Relaxed crystal structures

W2N3 (P63/mmc), relaxed in rev-vdW-DF2:
{"group": "P6_3/mmc", "cell": {"a": 2.9, "c": 15.456}, "sites": [["W", "4f", "1/3", "2/3", 0.6555], ["N", "2c", "1/3", "2/3", 0.25], ["N", "4f", "1/3", "2/3", 0.0832]]}

NaWN2 (P63/mmc), relaxed in rev-vdW-DF2:
{"group": "P6_3/mmc", "cell": {"a": 2.943, "c": 11.77}, "sites": [["Na", "2a", 0, 0, 0], ["W", "2d", "2/3", "1/3", 0.25], ["N", "4f", "1/3", "2/3", 0.1465]]}

WN2H (P3m1), relaxed in rev-vdW-DF2:
{"group": "P3m1", "cell": {"a": 2.948, "c": 5.242}, "sites": [["W", "1b", "1/3", "2/3", 0], ["N", "1a", 0, 0, 0.2378], ["N", "1a", 0, 0, 0.7925], ["H", "1a", 0, 0, 0.4371]]}

LiWN2 (P63/mmc), relaxed in rev-vdW-DF2:
{"group": "P6_3/mmc", "cell": {"a": 2.907, "c": 10.504}, "sites": [["Li", "2a", 0, 0, 0], ["W", "2d", "2/3", "1/3", 0.25], ["N", "4f", "1/3", "2/3", 0.133]]}

LiWN2 (P63/mmc), relaxed in r2SCAN+rVV10:
{"group": "P6_3/mmc", "cell": {"a": 2.897, "c": 10.485}, "sites": [["Li", "2a", 0, 0, 0], ["W", "2d", "2/3", "1/3", 0.25], ["N", "4f", "1/3", "2/3", 0.1332]]}

KWN2 (P4/nmm), relaxed in rev-vdW-DF2:
{"group": "P4/nmm", "origin": 2, "cell": {"a": 3.978, "c": 8.216}, "sites": [["K", "2c", 0.25, 0.25, 0.1447], ["W", "2c", 0.25, 0.25, 0.5802], ["N", "2b", 0.75, 0.25, 0.5], ["N", "2c", 0.25, 0.25, 0.7942]]}

InWN2 (P-6m2), relaxed in rev-vdW-DF2:
{"group": "P-6m2", "cell": {"a": 2.963, "c": 6.848}, "sites": [["In", "1a", 0, 0, 0], ["W", "1d", "1/3", "2/3", 0.5], ["N", "2g", 0, 0, 0.3258]]}

W4N8H7 (R3m), relaxed in rev-vdW-DF2:
{"group": "R3m", "cell": {"a": 5.894, "c": 15.852}, "sites": [["W", "3a", 0, 0, 0.3333], ["W", "9b", 0.8363, 0.1637, -0.0018], ["N", "3a", 0, 0, 0.0703], ["N", "9b", 0.5005, 0.4995, 0.0744], ["N", "3a", 0, 0, 0.919], ["N", "9b", 0.4975, 0.5025, 0.9228], ["H", "9b", 0.5007, 0.4993, 0.1389], ["H", "3a", 0, 0, 0.8545], ["H", "9b", 0.4835, 0.5165, 0.8586]]}

WN2H2 (P-3m1), relaxed in rev-vdW-DF2:
{"group": "P-3m1", "cell": {"a": 2.945, "c": 5.632}, "sites": [["W", "1a", 0, 0, 0], ["N", "2d", "1/3", "2/3", 0.2196], ["H", "2d", "1/3", "2/3", 0.4023]]}

NaWN2 (R-3m), relaxed in rev-vdW-DF2:
{"group": "R-3m", "cell": {"a": 3.001, "c": 17.175}, "sites": [["W", "3a", 0, 0, 0], ["Na", "3b", 0, 0, 0.5], ["N", "6c", 0, 0, 0.2654]]}
